Relaxed crystal structures

HfZr5N5 (C2/m), relaxed in r2SCAN:
{"group": "C2/m", "cell": {"a": 10.254, "b": 4.591, "c": 6.453, "beta": 108.64}, "sites": [["Hf", "2a", 0, 0, 0], ["Zr", "2c", 0, 0, 0.5], ["Zr", "4i", 0.3255, 0, 0.6671], ["Zr", "4i", 0.3298, 0, 0.1626], ["N", "2b", 0, 0.5, 0], ["N", "4i", 0.1621, 0, 0.3258], ["N", "4i", 0.164, 0, 0.8383]]}

Sc5HfN5 (C2/m), relaxed in r2SCAN:
{"group": "C2/m", "cell": {"a": 10.115, "b": 4.501, "c": 6.381, "beta": 108.59}, "sites": [["Sc", "2a", 0, 0, 0], ["Sc", "4i", 0.3229, 0, 0.1695], ["Sc", "4i", 0.3295, 0, 0.657], ["Hf", "2c", 0, 0, 0.5], ["N", "2d", 0, 0.5, 0.5], ["N", "4i", 0.1642, 0, 0.3331], ["N", "4i", 0.1649, 0, 0.8318]]}

Y5Hf3N8 (R-3m), relaxed in PBEsol:
{"group": "R-3m", "cell": {"a": 6.631, "c": 16.379}, "sites": [["Y", "3a", 0, 0, 0], ["Y", "3b", 0, 0, 0.5], ["Y", "9d", 0.5, 0, 0.5], ["Hf", "9e", 0.5, 0, 0], ["N", "6c", 0, 0, 0.2576], ["N", "18h", 0.1608, 0.8392, 0.5892]]}

MgHf3N4 (Cmmm), relaxed in r2SCAN:
{"group": "Cmmm", "cell": {"a": 8.969, "b": 6.358, "c": 3.176}, "sites": [["Mg", "2a", 0, 0, 0], ["Hf", "2b", 0.5, 0, 0], ["Hf", "4f", 0.25, 0.25, 0.5], ["N", "4g", 0.2483, 0, 0], ["N", "4j", 0, 0.2526, 0.5]]}
